Relaxed structures from a DFT study of the fcc Ir(001) / 3.4 O atoms per nm² / fcc Ir(001) junction

They can include metastable forms and reference structures, such as a clean host or a free molecule. Learned potentials proposed many of the starting structures, and made any amorphous part.

The stack (Ir79O2), relaxed in r2SCAN under constraints:
81
Lattice="7.69 0 0 0 7.69 0 0 0 31" pbc="T T F"
Ir 1.922 0 6.5
Ir 5.767 0 6.5
Ir 0 1.922 6.5
Ir 3.845 1.922 6.5
Ir 1.922 3.845 6.5
Ir 5.767 3.845 6.5
Ir 0 5.767 6.5
Ir 3.845 5.767 6.5
Ir 0 0 8.422
Ir 3.845 0 8.422
Ir 1.922 1.922 8.422
Ir 5.767 1.922 8.422
Ir 0 3.845 8.422
Ir 3.845 3.845 8.422
Ir 1.922 5.767 8.422
Ir 5.767 5.767 8.422
Ir 0.001 1.921 10.34
Ir 3.848 1.927 10.332
Ir 1.926 3.849 10.327
Ir 5.763 3.842 10.332
Ir 3.841 5.763 10.328
Ir 5.77 7.689 10.34
Ir 1.924 0.005 10.352
Ir 7.685 5.767 10.353
Ir 0 0 12.294
Ir 1.92 1.912 12.267
Ir 5.77 1.92 12.283
Ir 0.004 3.828 12.262
Ir 3.839 3.851 12.269
Ir 1.929 5.761 12.295
Ir 5.777 5.77 12.267
Ir 3.862 7.687 12.263
Ir 5.773 0.004 14.218
Ir 2.048 0.056 14.157
Ir 3.847 1.931 14.2
Ir 7.687 1.917 14.218
Ir 1.909 3.818 14.179
Ir 5.759 3.842 14.201
Ir 7.634 5.642 14.157
Ir 3.872 5.78 14.177
O 1.164 6.526 15.424
Ir 3.861 3.83 15.992
Ir 3.852 0.071 16.157
Ir 1.892 1.954 16.154
Ir 5.734 1.957 16.152
Ir 7.62 3.838 16.156
Ir 5.737 5.799 16.155
Ir 7.61 0.08 16.322
O 2.618 5.074 16.888
Ir 1.87 0.094 18.134
Ir 5.712 0.071 18.111
Ir 3.784 1.994 18.096
Ir 7.621 1.979 18.11
Ir 5.697 3.907 18.097
Ir 7.598 5.821 18.136
Ir 1.732 3.857 18.156
Ir 3.834 5.96 18.157
Ir 5.701 1.991 20.046
Ir 3.783 3.908 20.039
Ir 1.852 5.839 20.037
Ir 3.773 0.083 20.063
Ir 7.63 0.061 20.054
Ir 1.862 2.002 20.062
Ir 7.609 3.918 20.062
Ir 5.69 5.829 20.061
Ir 1.857 0.067 21.97
Ir 5.702 0.067 21.97
Ir 3.779 1.99 21.97
Ir 7.624 1.99 21.97
Ir 1.857 3.912 21.97
Ir 5.702 3.912 21.97
Ir 3.779 5.835 21.97
Ir 7.624 5.835 21.97
Ir 3.779 0.067 23.893
Ir 7.624 0.067 23.893
Ir 1.857 1.99 23.893
Ir 5.702 1.99 23.893
Ir 3.779 3.912 23.893
Ir 7.624 3.912 23.893
Ir 1.857 5.835 23.893
Ir 5.702 5.835 23.893

The stack (Ir79O2), relaxed in r2SCAN under constraints:
81
Lattice="7.69 0 0 0 7.69 0 0 0 31" pbc="T T F"
Ir 1.922 0 6.5
Ir 5.767 0 6.5
Ir 0 1.922 6.5
Ir 3.845 1.922 6.5
Ir 1.922 3.845 6.5
Ir 5.767 3.845 6.5
Ir 0 5.767 6.5
Ir 3.845 5.767 6.5
Ir 0 0 8.422
Ir 3.845 0 8.422
Ir 1.922 1.922 8.422
Ir 5.767 1.922 8.422
Ir 0 3.845 8.422
Ir 3.845 3.845 8.422
Ir 1.922 5.767 8.422
Ir 5.767 5.767 8.422
Ir 1.921 0.003 10.346
Ir 5.789 0.004 10.334
Ir 7.684 1.917 10.331
Ir 5.763 3.842 10.344
Ir 1.932 3.86 10.325
Ir 3.84 5.772 10.33
Ir 3.857 1.927 10.359
Ir 0.001 5.768 10.351
Ir 1.844 2.038 12.199
Ir 3.983 7.612 12.215
Ir 5.77 1.922 12.305
Ir 7.651 3.848 12.284
Ir 3.854 3.864 12.272
Ir 5.782 5.739 12.306
Ir 1.928 5.79 12.279
Ir 0.007 7.686 12.3
O 3.033 1.094 13.442
Ir 1.831 3.923 14.096
Ir 7.657 1.891 14.241
Ir 5.752 3.787 14.229
Ir 3.867 5.737 14.242
Ir 7.652 5.739 14.244
Ir 5.751 7.688 14.253
Ir 1.832 7.551 14.383
O 3.033 2.69 15.039
Ir 5.771 1.864 16.179
Ir 0.008 3.787 16.178
Ir 1.93 5.683 16.202
Ir 5.779 5.736 16.176
Ir 3.854 7.611 16.208
Ir 7.651 7.628 16.198
Ir 1.841 1.748 16.28
Ir 3.983 3.863 16.266
Ir 3.856 1.857 18.102
Ir 7.682 1.865 18.135
Ir 1.923 3.779 18.115
Ir 5.791 3.784 18.135
Ir 0.003 5.705 18.115
Ir 3.843 5.705 18.136
Ir 1.929 7.613 18.143
Ir 5.76 7.634 18.127
Ir 3.846 3.789 20.048
Ir 1.918 1.859 20.055
Ir 5.763 1.861 20.065
Ir 0.005 3.785 20.063
Ir 1.923 5.706 20.067
Ir 5.771 5.711 20.065
Ir 3.844 7.635 20.073
Ir 7.688 7.626 20.068
Ir 0.001 1.863 21.979
Ir 3.846 1.863 21.979
Ir 1.923 3.785 21.979
Ir 5.768 3.785 21.979
Ir 0.001 5.708 21.979
Ir 3.846 5.708 21.979
Ir 1.923 7.63 21.979
Ir 5.768 7.63 21.979
Ir 1.923 1.863 23.901
Ir 5.768 1.863 23.901
Ir 0.001 3.785 23.901
Ir 3.846 3.785 23.901
Ir 1.923 5.708 23.901
Ir 5.768 5.708 23.901
Ir 0.001 7.63 23.901
Ir 3.846 7.63 23.901

The stack (Ir79O2), relaxed in r2SCAN under constraints:
81
Lattice="7.69 0 0 0 7.69 0 0 0 31" pbc="T T F"
Ir 1.922 0 6.5
Ir 5.767 0 6.5
Ir 0 1.922 6.5
Ir 3.845 1.922 6.5
Ir 1.922 3.845 6.5
Ir 5.767 3.845 6.5
Ir 0 5.767 6.5
Ir 3.845 5.767 6.5
Ir 0 0 8.422
Ir 3.845 0 8.422
Ir 1.922 1.922 8.422
Ir 5.767 1.922 8.422
Ir 0 3.845 8.422
Ir 3.845 3.845 8.422
Ir 1.922 5.767 8.422
Ir 5.767 5.767 8.422
Ir 1.922 0 10.334
Ir 5.767 0 10.33
Ir 3.849 1.926 10.33
Ir 7.688 1.925 10.342
Ir 1.922 3.845 10.33
Ir 3.847 5.765 10.342
Ir 7.686 5.764 10.33
Ir 5.767 3.845 10.371
Ir 3.85 0.021 12.259
Ir 1.944 1.926 12.258
Ir 5.753 1.931 12.276
Ir 3.853 3.83 12.275
Ir 7.682 3.859 12.275
Ir 1.901 5.763 12.258
Ir 5.782 5.759 12.276
Ir 7.685 7.669 12.259
Ir 0.068 1.855 14.057
Ir 3.777 5.834 14.057
Ir 1.923 0 14.247
Ir 5.767 0 14.205
Ir 3.814 1.892 14.213
Ir 1.922 3.845 14.204
Ir 0.031 5.798 14.213
O 6.563 3.049 15.021
O 4.973 4.64 15.021
Ir 0.009 0.03 16.156
Ir 1.893 1.913 16.156
Ir 1.952 5.777 16.156
Ir 3.836 7.659 16.156
Ir 5.643 1.834 16.253
Ir 3.757 3.721 16.253
Ir 0.088 3.968 16.253
Ir 5.892 5.855 16.253
Ir 1.923 0 18.101
Ir 5.768 0 18.133
Ir 3.832 1.908 18.141
Ir 7.688 1.925 18.107
Ir 1.923 3.845 18.132
Ir 5.768 3.845 18.111
Ir 0.014 5.782 18.141
Ir 3.848 5.764 18.107
Ir 0.001 0.005 20.059
Ir 1.917 1.921 20.059
Ir 5.769 1.928 20.061
Ir 3.851 3.846 20.061
Ir 7.685 3.844 20.061
Ir 1.928 5.768 20.059
Ir 5.767 5.761 20.061
Ir 3.844 7.685 20.059
Ir 1.923 -0.001 21.974
Ir 5.768 -0.001 21.974
Ir 0 1.922 21.974
Ir 3.845 1.922 21.974
Ir 1.923 3.844 21.974
Ir 5.768 3.844 21.974
Ir 0 5.767 21.974
Ir 3.845 5.767 21.974
Ir 0 -0.001 23.897
Ir 3.845 -0.001 23.897
Ir 1.923 1.922 23.897
Ir 5.768 1.922 23.897
Ir 0 3.844 23.897
Ir 3.845 3.844 23.897
Ir 1.923 5.767 23.897
Ir 5.768 5.767 23.897

The stack (Ir79O2), relaxed in r2SCAN under constraints:
81
Lattice="7.69 0 0 0 7.69 0 0 0 31" pbc="T T F"
Ir 1.922 0 6.5
Ir 5.767 0 6.5
Ir 0 1.922 6.5
Ir 3.845 1.922 6.5
Ir 1.922 3.845 6.5
Ir 5.767 3.845 6.5
Ir 0 5.767 6.5
Ir 3.845 5.767 6.5
Ir 0 0 8.422
Ir 3.845 0 8.422
Ir 1.922 1.922 8.422
Ir 5.767 1.922 8.422
Ir 0 3.845 8.422
Ir 3.845 3.845 8.422
Ir 1.922 5.767 8.422
Ir 5.767 5.767 8.422
Ir 1.923 0 10.347
Ir 5.773 0.012 10.332
Ir 3.83 1.927 10.331
Ir 1.911 3.839 10.332
Ir 3.851 5.761 10.339
Ir 7.685 5.782 10.33
Ir 0.004 1.917 10.353
Ir 5.763 3.848 10.356
Ir 5.645 1.867 12.238
Ir 0.055 3.969 12.237
Ir 0.007 0.002 12.297
Ir 1.919 1.916 12.296
Ir 3.82 3.83 12.257
Ir 1.935 5.769 12.283
Ir 5.783 5.792 12.258
Ir 3.844 7.678 12.283
O 6.53 3.084 13.508
Ir 3.833 5.777 14.072
Ir 3.843 1.846 14.237
Ir 1.96 3.807 14.238
Ir 0.076 5.769 14.237
Ir 1.958 7.655 14.241
Ir 5.805 7.652 14.24
Ir 0.085 1.838 14.402
O 5.078 4.533 14.968
Ir 1.982 1.849 16.193
Ir 5.823 1.825 16.216
Ir 3.859 3.649 16.237
Ir 0.096 3.787 16.218
Ir 1.997 5.701 16.176
Ir 5.962 5.752 16.238
Ir 0.071 7.629 16.194
Ir 3.911 7.615 16.176
Ir 3.919 1.835 18.132
Ir 0.063 1.858 18.126
Ir 2.002 3.777 18.128
Ir 5.843 3.768 18.099
Ir 0.087 5.693 18.131
Ir 3.914 5.697 18.1
Ir 1.994 7.617 18.111
Ir 5.834 7.609 18.128
Ir 3.909 3.773 20.042
Ir 5.838 5.701 20.042
Ir 1.988 1.848 20.063
Ir 5.841 1.855 20.067
Ir 0.066 3.77 20.066
Ir 1.994 5.695 20.054
Ir 0.073 7.623 20.063
Ir 3.916 7.617 20.055
Ir 0.07 1.851 21.973
Ir 3.915 1.851 21.973
Ir 1.993 3.773 21.973
Ir 5.838 3.773 21.973
Ir 0.07 5.695 21.973
Ir 3.915 5.695 21.973
Ir 1.993 7.618 21.973
Ir 5.838 7.618 21.973
Ir 1.993 1.851 23.895
Ir 5.838 1.851 23.895
Ir 0.07 3.773 23.895
Ir 3.915 3.773 23.895
Ir 1.993 5.695 23.895
Ir 5.838 5.695 23.895
Ir 0.07 7.618 23.895
Ir 3.915 7.618 23.895

The stack (Ir78O2), relaxed in r2SCAN under constraints:
80
Lattice="7.69 0 0 0 7.69 0 0 0 31" pbc="T T F"
Ir 1.922 0 6.5
Ir 5.767 0 6.5
Ir 0 1.922 6.5
Ir 3.845 1.922 6.5
Ir 1.922 3.845 6.5
Ir 5.767 3.845 6.5
Ir 0 5.767 6.5
Ir 3.845 5.767 6.5
Ir 0 0 8.422
Ir 3.845 0 8.422
Ir 1.922 1.922 8.422
Ir 5.767 1.922 8.422
Ir 0 3.845 8.422
Ir 3.845 3.845 8.422
Ir 1.922 5.767 8.422
Ir 5.767 5.767 8.422
Ir 1.923 0.001 10.326
Ir 5.769 0.004 10.329
Ir 3.848 1.924 10.333
Ir 1.92 3.846 10.331
Ir 3.849 5.767 10.331
Ir 7.687 5.762 10.33
Ir 7.689 1.918 10.353
Ir 5.763 3.844 10.377
Ir 0 0.004 12.274
Ir 3.851 0.015 12.26
Ir 1.928 1.924 12.263
Ir 5.759 1.946 12.29
Ir 3.848 3.831 12.262
Ir 7.679 3.868 12.295
Ir 1.914 5.769 12.25
Ir 5.784 5.77 12.259
Ir 0.065 1.922 14.127
Ir 3.796 5.811 14.064
Ir 3.827 1.886 14.186
Ir 1.933 3.846 14.18
Ir 0.035 5.792 14.184
Ir 1.911 7.682 14.221
Ir 5.775 7.686 14.173
O 5.06 4.565 14.933
O 6.846 3.115 15.296
Ir 1.928 1.9 16.136
Ir 1.901 5.711 16.12
Ir 0.022 7.672 16.138
Ir 3.848 7.66 16.125
Ir 5.715 1.867 16.216
Ir 3.775 3.727 16.189
Ir 5.888 5.823 16.192
Ir 1.887 3.818 18.025
Ir 0.005 5.718 18.035
Ir 3.838 5.743 18.048
Ir 0.006 1.902 18.065
Ir 3.843 1.89 18.071
Ir 5.769 3.826 18.066
Ir 1.923 7.661 18.054
Ir 5.768 7.67 18.064
Ir 1.917 1.895 19.987
Ir 5.768 1.902 19.997
Ir 3.837 3.82 19.983
Ir 7.686 3.822 19.967
Ir 1.92 5.739 19.98
Ir 5.765 5.739 19.986
Ir -0.001 7.66 19.992
Ir 3.841 7.661 19.987
Ir 3.842 1.896 21.9
Ir 7.687 1.896 21.9
Ir 1.92 3.818 21.9
Ir 5.765 3.818 21.9
Ir 3.842 5.741 21.9
Ir 7.687 5.741 21.9
Ir 1.92 7.663 21.9
Ir 5.765 7.663 21.9
Ir 1.92 1.896 23.822
Ir 5.765 1.896 23.822
Ir 3.842 3.818 23.822
Ir 7.687 3.818 23.822
Ir 1.92 5.741 23.822
Ir 5.765 5.741 23.822
Ir 3.842 7.663 23.822
Ir 7.687 7.663 23.822

The stack (Ir80O2), relaxed in r2SCAN under constraints:
82
Lattice="7.69 0 0 0 7.69 0 0 0 31" pbc="T T F"
Ir 1.922 0 6.5
Ir 5.767 0 6.5
Ir 0 1.922 6.5
Ir 3.845 1.922 6.5
Ir 1.922 3.845 6.5
Ir 5.767 3.845 6.5
Ir 0 5.767 6.5
Ir 3.845 5.767 6.5
Ir 0 0 8.422
Ir 3.845 0 8.422
Ir 1.922 1.922 8.422
Ir 5.767 1.922 8.422
Ir 0 3.845 8.422
Ir 3.845 3.845 8.422
Ir 1.922 5.767 8.422
Ir 5.767 5.767 8.422
Ir 5.761 0.001 10.343
Ir 0.009 1.915 10.326
Ir 3.841 1.926 10.348
Ir 1.925 3.834 10.336
Ir 5.77 3.855 10.336
Ir 3.854 5.775 10.326
Ir 7.686 5.764 10.348
Ir 1.916 7.688 10.343
Ir 5.792 1.953 12.243
Ir 1.947 5.737 12.243
Ir 7.657 0.001 12.274
Ir 1.916 1.914 12.317
Ir 0.007 3.796 12.268
Ir 3.852 3.893 12.268
Ir 5.761 5.776 12.317
Ir 3.812 7.689 12.274
Ir 5.622 0.145 14.112
Ir 3.969 2.095 14.084
Ir 0.124 5.594 14.084
Ir 1.777 7.544 14.112
Ir 0.001 1.913 14.305
Ir 1.965 3.808 14.311
Ir 5.81 3.881 14.311
Ir 3.846 5.776 14.305
O 2.892 0.971 15.276
O 6.737 6.718 15.276
Ir 5.784 1.913 16.246
Ir 3.819 3.808 16.24
Ir 7.664 3.881 16.24
Ir 1.939 5.776 16.246
Ir 0.162 0.145 16.439
Ir 4.007 7.544 16.439
Ir 1.815 2.095 16.467
Ir 5.66 5.594 16.467
Ir 3.868 1.914 18.234
Ir 0.023 5.775 18.234
Ir 5.817 0.001 18.277
Ir 7.682 1.952 18.308
Ir 5.778 3.796 18.283
Ir 1.933 3.893 18.283
Ir 3.837 5.737 18.308
Ir 1.972 7.689 18.277
Ir 0.023 0.001 20.208
Ir 1.943 1.925 20.203
Ir 5.775 1.915 20.225
Ir 3.859 3.834 20.215
Ir 0.014 3.855 20.215
Ir 1.93 5.774 20.225
Ir 5.788 5.764 20.203
Ir 3.868 7.688 20.208
Ir 1.939 -0.001 22.128
Ir 5.784 -0.001 22.128
Ir 0.017 1.922 22.128
Ir 3.862 1.922 22.128
Ir 1.939 3.844 22.128
Ir 5.784 3.844 22.128
Ir 0.017 5.767 22.128
Ir 3.862 5.767 22.128
Ir 0.017 -0.001 24.051
Ir 3.862 -0.001 24.051
Ir 1.939 1.922 24.051
Ir 5.784 1.922 24.051
Ir 0.017 3.844 24.051
Ir 3.862 3.844 24.051
Ir 1.939 5.767 24.051
Ir 5.784 5.767 24.051

The stack (Ir79O2), relaxed in r2SCAN under constraints:
81
Lattice="7.69 0 0 0 7.69 0 0 0 31" pbc="T T F"
Ir 1.922 0 6.5
Ir 5.767 0 6.5
Ir 0 1.922 6.5
Ir 3.845 1.922 6.5
Ir 1.922 3.845 6.5
Ir 5.767 3.845 6.5
Ir 0 5.767 6.5
Ir 3.845 5.767 6.5
Ir 0 0 8.422
Ir 3.845 0 8.422
Ir 1.922 1.922 8.422
Ir 5.767 1.922 8.422
Ir 0 3.845 8.422
Ir 3.845 3.845 8.422
Ir 1.922 5.767 8.422
Ir 5.767 5.767 8.422
Ir 1.92 0.006 10.338
Ir 5.77 0.006 10.338
Ir 0 1.916 10.328
Ir 1.935 3.84 10.331
Ir 5.755 3.84 10.331
Ir 0 5.769 10.332
Ir 3.845 5.781 10.334
Ir 3.845 1.911 10.377
Ir 0 3.836 12.198
Ir 3.845 0.026 12.329
Ir 1.923 1.902 12.279
Ir 5.768 1.902 12.279
Ir 3.845 3.842 12.264
Ir 1.934 5.786 12.254
Ir 5.757 5.786 12.254
Ir 0 7.683 12.29
Ir 1.782 3.92 14.041
Ir 5.908 3.92 14.041
Ir 0 1.849 14.235
Ir 3.845 5.733 14.219
Ir 0 5.779 14.217
Ir 1.953 7.647 14.242
Ir 5.738 7.647 14.242
O 2.799 2.697 15.091
O 4.891 2.697 15.091
Ir 0 3.722 16.172
Ir 1.923 5.657 16.174
Ir 5.767 5.657 16.174
Ir 0 7.507 16.193
Ir 3.845 7.558 16.198
Ir 1.793 1.644 16.319
Ir 5.897 1.644 16.319
Ir 3.845 3.843 16.32
Ir 3.845 1.779 18.129
Ir 1.908 3.712 18.141
Ir 5.783 3.712 18.141
Ir 0 5.625 18.125
Ir 0 1.785 18.197
Ir 3.845 5.646 18.166
Ir 1.934 7.531 18.173
Ir 5.756 7.531 18.173
Ir 1.932 1.785 20.093
Ir 5.759 1.785 20.093
Ir 0 3.708 20.088
Ir 3.845 3.712 20.071
Ir 1.92 5.623 20.097
Ir 5.77 5.623 20.097
Ir 0 7.548 20.096
Ir 3.845 7.561 20.105
Ir 0 1.783 22.008
Ir 3.845 1.783 22.008
Ir 1.923 3.706 22.008
Ir 5.768 3.706 22.008
Ir 0 5.628 22.008
Ir 3.845 5.628 22.008
Ir 1.923 7.551 22.008
Ir 5.768 7.551 22.008
Ir 1.923 1.783 23.93
Ir 5.768 1.783 23.93
Ir 0 3.706 23.93
Ir 3.845 3.706 23.93
Ir 1.923 5.628 23.93
Ir 5.768 5.628 23.93
Ir 0 7.551 23.93
Ir 3.845 7.551 23.93

The stack (Ir80O2), relaxed in r2SCAN under constraints:
82
Lattice="7.69 0 0 0 7.69 0 0 0 31" pbc="T T F"
Ir 1.922 0 6.5
Ir 5.767 0 6.5
Ir 0 1.922 6.5
Ir 3.845 1.922 6.5
Ir 1.922 3.845 6.5
Ir 5.767 3.845 6.5
Ir 0 5.767 6.5
Ir 3.845 5.767 6.5
Ir 0 0 8.422
Ir 3.845 0 8.422
Ir 1.922 1.922 8.422
Ir 5.767 1.922 8.422
Ir 0 3.845 8.422
Ir 3.845 3.845 8.422
Ir 1.922 5.767 8.422
Ir 5.767 5.767 8.422
Ir 0.005 1.916 10.35
Ir 3.843 1.92 10.331
Ir 1.922 3.844 10.319
Ir 5.767 3.844 10.35
Ir 0.001 5.768 10.33
Ir 3.839 5.772 10.35
Ir 5.767 7.689 10.318
Ir 1.922 7.689 10.353
Ir 3.852 0.034 12.292
Ir 1.957 1.929 12.293
Ir 5.772 1.871 12.261
Ir 0.052 3.84 12.26
Ir 3.794 3.848 12.261
Ir 1.889 5.76 12.293
Ir 5.764 5.819 12.259
Ir 7.683 7.655 12.292
Ir 5.768 3.844 13.87
Ir 0.133 1.79 14.129
Ir 3.714 5.899 14.129
Ir 5.769 0 14.322
Ir 3.877 1.954 14.32
Ir 1.924 3.845 14.321
Ir 7.66 5.735 14.319
Ir 1.923 7.689 14.296
O 6.707 2.905 15.321
O 4.828 4.783 15.321
Ir 0.024 0.043 16.252
Ir 1.88 1.897 16.252
Ir 1.966 5.792 16.252
Ir 3.822 7.646 16.252
Ir 5.61 1.78 16.476
Ir 3.703 3.686 16.475
Ir 0.142 4.003 16.475
Ir 5.926 5.909 16.475
Ir 1.922 -0.001 18.242
Ir 3.811 1.888 18.335
Ir 7.686 1.926 18.254
Ir 5.767 3.845 18.268
Ir 0.033 5.801 18.335
Ir 3.848 5.763 18.254
Ir 5.766 0 18.351
Ir 1.922 3.844 18.351
Ir 0.004 0.01 20.238
Ir 1.911 1.917 20.238
Ir 5.769 1.93 20.236
Ir 3.852 3.848 20.236
Ir 7.681 3.842 20.236
Ir 1.932 5.773 20.237
Ir 5.764 5.76 20.236
Ir 3.838 7.679 20.238
Ir 1.921 0.001 22.152
Ir 5.766 0.001 22.152
Ir 3.844 1.923 22.152
Ir 7.689 1.923 22.152
Ir 1.921 3.846 22.152
Ir 5.766 3.846 22.152
Ir 3.844 5.768 22.152
Ir 7.689 5.768 22.152
Ir 3.844 0.001 24.075
Ir 7.689 0.001 24.075
Ir 1.921 1.923 24.075
Ir 5.766 1.923 24.075
Ir 3.844 3.846 24.075
Ir 7.689 3.846 24.075
Ir 1.921 5.768 24.075
Ir 5.766 5.768 24.075

The stack (Ir80O2), relaxed in r2SCAN under constraints:
82
Lattice="7.69 0 0 0 7.69 0 0 0 31" pbc="T T F"
Ir 1.922 0 6.5
Ir 5.767 0 6.5
Ir 0 1.922 6.5
Ir 3.845 1.922 6.5
Ir 1.922 3.845 6.5
Ir 5.767 3.845 6.5
Ir 0 5.767 6.5
Ir 3.845 5.767 6.5
Ir 0 0 8.422
Ir 3.845 0 8.422
Ir 1.922 1.922 8.422
Ir 5.767 1.922 8.422
Ir 0 3.845 8.422
Ir 3.845 3.845 8.422
Ir 1.922 5.767 8.422
Ir 5.767 5.767 8.422
Ir 5.771 0.003 10.336
Ir 3.851 1.93 10.345
Ir 7.689 1.916 10.334
Ir 1.923 3.849 10.335
Ir 5.767 3.846 10.33
Ir 3.837 5.767 10.335
Ir 7.683 5.762 10.333
Ir 1.919 7.687 10.351
Ir 3.868 0.006 12.262
Ir 1.926 1.947 12.262
Ir 5.772 1.923 12.292
Ir 7.688 3.812 12.252
Ir 3.845 3.851 12.291
Ir 1.91 5.768 12.288
Ir 5.733 5.767 12.253
Ir 7.689 7.68 12.289
Ir 2.05 0.129 14.094
Ir 7.539 5.618 14.078
Ir 5.768 0.032 14.216
Ir 0.012 1.882 14.223
Ir 1.952 3.847 14.217
Ir 3.802 5.78 14.222
Ir 3.875 1.955 14.272
Ir 5.736 3.816 14.264
O 0.935 6.705 15.274
Ir 0.154 3.705 16.043
Ir 5.624 5.924 16.043
Ir 3.81 0.024 16.23
Ir 1.944 1.892 16.228
Ir 5.749 1.965 16.232
Ir 3.884 3.828 16.233
Ir 7.54 0.147 16.431
Ir 2.068 5.621 16.431
O 6.755 4.836 17.199
Ir 1.957 0.039 18.2
Ir 3.817 1.897 18.193
Ir 7.681 1.97 18.248
Ir 3.889 5.762 18.249
Ir 5.738 0.004 18.252
Ir 1.923 3.818 18.252
Ir 5.64 3.721 18.377
Ir 0.154 5.925 18.393
Ir 3.845 0.002 20.193
Ir 7.688 0.036 20.231
Ir 1.921 1.928 20.193
Ir 5.769 1.907 20.223
Ir 3.826 3.849 20.223
Ir 0.003 3.859 20.202
Ir 1.956 5.769 20.231
Ir 5.779 5.774 20.202
Ir 1.925 0.006 22.128
Ir 5.77 0.006 22.128
Ir 0.003 1.929 22.128
Ir 3.848 1.929 22.128
Ir 1.925 3.851 22.128
Ir 5.77 3.851 22.128
Ir 0.003 5.774 22.128
Ir 3.848 5.774 22.128
Ir 0.003 0.006 24.051
Ir 3.848 0.006 24.051
Ir 1.925 1.929 24.051
Ir 5.77 1.929 24.051
Ir 0.003 3.851 24.051
Ir 3.848 3.851 24.051
Ir 1.925 5.774 24.051
Ir 5.77 5.774 24.051

The stack (Ir79O2), relaxed in r2SCAN under constraints:
81
Lattice="7.69 0 0 0 7.69 0 0 0 31" pbc="T T F"
Ir 1.922 0 6.5
Ir 5.767 0 6.5
Ir 0 1.922 6.5
Ir 3.845 1.922 6.5
Ir 1.922 3.845 6.5
Ir 5.767 3.845 6.5
Ir 0 5.767 6.5
Ir 3.845 5.767 6.5
Ir 0 0 8.422
Ir 3.845 0 8.422
Ir 1.922 1.922 8.422
Ir 5.767 1.922 8.422
Ir 0 3.845 8.422
Ir 3.845 3.845 8.422
Ir 1.922 5.767 8.422
Ir 5.767 5.767 8.422
Ir 1.932 0 10.335
Ir 0.008 1.93 10.329
Ir 3.846 1.921 10.342
Ir 5.767 3.836 10.335
Ir 0 5.768 10.347
Ir 3.838 5.76 10.328
Ir 5.771 7.686 10.348
Ir 1.924 3.844 10.354
Ir 0.03 0.048 12.244
Ir 5.719 5.738 12.244
Ir 1.936 1.893 12.272
Ir 5.886 1.973 12.254
Ir 3.875 3.831 12.272
Ir 0.011 3.864 12.309
Ir 1.903 5.756 12.308
Ir 3.795 7.57 12.254
O 5.076 0.691 13.539
Ir 2.029 3.739 14.082
Ir 7.399 6.059 14.084
Ir 1.884 0 14.274
Ir 0.016 1.954 14.267
Ir 5.768 3.884 14.273
Ir 3.814 5.752 14.267
Ir 3.826 1.942 14.407
O 0.874 4.893 15.185
Ir 3.848 0.034 16.237
Ir 7.646 0.034 16.177
Ir 1.885 1.947 16.215
Ir 5.734 1.918 16.236
Ir 3.821 3.883 16.216
Ir 5.734 5.814 16.177
Ir 7.529 3.735 16.367
Ir 2.033 5.928 16.368
Ir 5.755 0.013 18.122
Ir 1.899 3.869 18.147
Ir 7.668 5.79 18.144
Ir 1.896 0.052 18.194
Ir 7.667 1.918 18.187
Ir 3.815 1.953 18.157
Ir 5.716 3.872 18.193
Ir 3.85 5.792 18.187
Ir 3.82 0.03 20.098
Ir 7.671 0.018 20.1
Ir 5.738 1.949 20.098
Ir 1.901 1.954 20.115
Ir 3.814 3.867 20.115
Ir 7.668 3.872 20.101
Ir 1.897 5.791 20.102
Ir 5.75 5.787 20.1
Ir 1.898 0.026 22.02
Ir 5.743 0.026 22.02
Ir 3.82 1.948 22.02
Ir 7.665 1.948 22.02
Ir 1.898 3.871 22.02
Ir 5.743 3.871 22.02
Ir 3.82 5.793 22.02
Ir 7.665 5.793 22.02
Ir 3.82 0.026 23.942
Ir 7.665 0.026 23.942
Ir 1.898 1.948 23.942
Ir 5.743 1.948 23.942
Ir 3.82 3.871 23.942
Ir 7.665 3.871 23.942
Ir 1.898 5.793 23.942
Ir 5.743 5.793 23.942

The stack (Ir79O2), relaxed in r2SCAN under constraints:
81
Lattice="7.69 0 0 0 7.69 0 0 0 31" pbc="T T F"
Ir 1.922 0 6.5
Ir 5.767 0 6.5
Ir 0 1.922 6.5
Ir 3.845 1.922 6.5
Ir 1.922 3.845 6.5
Ir 5.767 3.845 6.5
Ir 0 5.767 6.5
Ir 3.845 5.767 6.5
Ir 0 0 8.422
Ir 3.845 0 8.422
Ir 1.922 1.922 8.422
Ir 5.767 1.922 8.422
Ir 0 3.845 8.422
Ir 3.845 3.845 8.422
Ir 1.922 5.767 8.422
Ir 5.767 5.767 8.422
Ir 1.918 0 10.335
Ir 0.005 1.918 10.341
Ir 1.924 3.853 10.327
Ir 0 5.773 10.335
Ir 3.836 5.765 10.327
Ir 5.772 7.685 10.341
Ir 3.843 1.926 10.35
Ir 5.763 3.847 10.35
Ir 1.927 1.953 12.249
Ir 0.002 3.817 12.248
Ir 5.737 5.762 12.25
Ir 3.873 7.689 12.248
Ir 7.689 0.001 12.291
Ir 5.765 1.925 12.321
Ir 3.837 3.853 12.298
Ir 1.918 5.773 12.293
Ir 2.063 0.145 14.068
Ir 7.545 5.628 14.069
Ir 0.006 1.934 14.218
Ir 1.916 3.857 14.227
Ir 3.833 5.774 14.226
Ir 5.756 7.685 14.218
Ir 3.898 1.944 14.268
Ir 5.747 3.792 14.268
O 0.949 6.742 15.251
Ir 1.924 1.947 16.146
Ir 5.744 5.767 16.147
Ir 7.458 0.233 16.242
Ir 3.929 3.762 16.18
Ir 0.008 3.893 16.157
Ir 3.796 7.683 16.159
Ir 2.087 5.604 16.344
O 6.198 1.493 16.968
Ir 1.891 0.011 18.114
Ir 3.762 1.945 18.148
Ir 5.745 3.93 18.147
Ir 7.678 5.799 18.114
Ir 5.627 0.014 18.18
Ir 7.677 2.063 18.18
Ir 1.914 3.834 18.166
Ir 3.858 5.776 18.166
Ir 3.809 0.027 20.087
Ir 7.671 0.02 20.078
Ir 1.886 1.937 20.082
Ir 5.731 1.96 20.08
Ir 3.824 3.866 20.083
Ir 7.664 3.882 20.087
Ir 1.893 5.798 20.07
Ir 5.753 5.806 20.083
Ir 1.897 0.026 21.998
Ir 5.742 0.026 21.998
Ir 3.82 1.949 21.998
Ir 7.665 1.949 21.998
Ir 1.897 3.871 21.998
Ir 5.742 3.871 21.998
Ir 3.82 5.794 21.998
Ir 7.665 5.794 21.998
Ir 3.82 0.026 23.921
Ir 7.665 0.026 23.921
Ir 1.897 1.949 23.921
Ir 5.742 1.949 23.921
Ir 3.82 3.871 23.921
Ir 7.665 3.871 23.921
Ir 1.897 5.794 23.921
Ir 5.742 5.794 23.921
